Relaxed point defects in V2SiO7 (Pa-3)

Each is one defect in a periodic cell, named by the atoms that it adds and removes. Nearby atoms may have rearranged, and its site needn't be the most stable one. Unless it was free, the lattice is the bulk crystal's, which may come from another functional.

One interstitial F atom (FO56Si8V16, net moment 1 μB), relaxed in r2SCAN with the lattice free:
81
Lattice="8.1109 8.0978 -0.0878 8.0527 -0.03 8.0359 0.1207 -8.1301 -8.1262" pbc="T T T"
O 4.744 -2.632 -7.245
O 8.973 -0.603 -6.791
O 3.257 -4.576 -6.726
O 6.423 -0.937 -5.794
V 3.029 -5.169 -5.157
V 9.164 -0.972 -5.14
O 3.542 -6.77 -5.04
O 8.533 -2.478 -4.793
O 10.798 -0.963 -4.699
O 1.431 -5.016 -4.622
O 4.044 -4.231 -4.089
Si 8.171 -4.06 -4.144
Si 12.21 -0.038 -4.144
O 8.357 0.194 -4.094
O 5.57 0.7 -3.769
O 5.486 -7.14 -3.56
O 4.625 -1.557 -3.616
O 6.654 -3.46 -3.488
V 5.038 -3.127 -3.16
O 7.527 2.625 -3.24
V 7.128 0.992 -3.138
O 11.32 0.509 -2.751
O 9.06 4.513 -2.735
O 8.994 -3.65 -2.637
O 3.48 0.305 -2.358
O 4.696 -3.386 -1.539
O 7.276 0.47 -1.539
V 9.198 -3.095 -1.059
V 11.238 0.952 -1.116
V 9.125 5.035 -1.131
O 0.667 -1.414 -0.956
O 11.689 2.576 -0.976
O 8.585 -1.538 -0.871
V 3.109 1.031 -0.89
O 10.835 -3.149 -0.647
O 9.63 0.741 -0.615
O 1.481 0.896 -0.467
O 10.625 4.755 -0.423
O 12.335 -0.002 -0.172
O 7.933 4.147 -0.193
Si 12.227 -4.081 -0.113
Si 8.152 -0.013 -0.067
Si 12.187 4.021 -0.117
O 8.342 -4.179 0.038
O 14.833 -1.046 -0.018
O 5.654 -4.804 0.25
O 4.058 0.154 0.285
O 6.672 -0.786 0.532
O 5.443 3.133 0.503
O 15.649 1.316 0.608
O 7.683 1.502 0.732
O 4.563 -2.594 0.815
V 7.159 -5.141 0.909
V 13.392 -1.094 0.862
V 7.076 3.069 0.904
V 5.095 -1.015 1.088
O 9.006 -0.53 1.396
O 11.601 3.339 1.403
F 12.274 -0.323 2.33
O 15.287 3.413 2.449
O 7.241 3.646 2.475
O 4.937 -0.606 2.71
O 8.619 -2.728 3.048
V 8.99 -1.082 2.985
V 11.17 3.112 3.017
O 9.567 3.509 3.286
O 11.418 1.535 3.544
O 10.441 -0.774 3.773
O 7.727 -0.211 3.83
Si 16.182 3.974 3.877
Si 12.014 -0.023 4.043
O 12.159 4.172 4.002
O 14.785 4.92 4.43
O 7.733 2.474 4.616
V 7.015 0.979 4.899
O 12.685 6.72 4.924
V 13.211 5.121 5.02
O 7.309 0.509 6.484
O 13.039 4.564 6.603
O 11.56 2.636 7.107
Si 8.094 -0.04 7.951
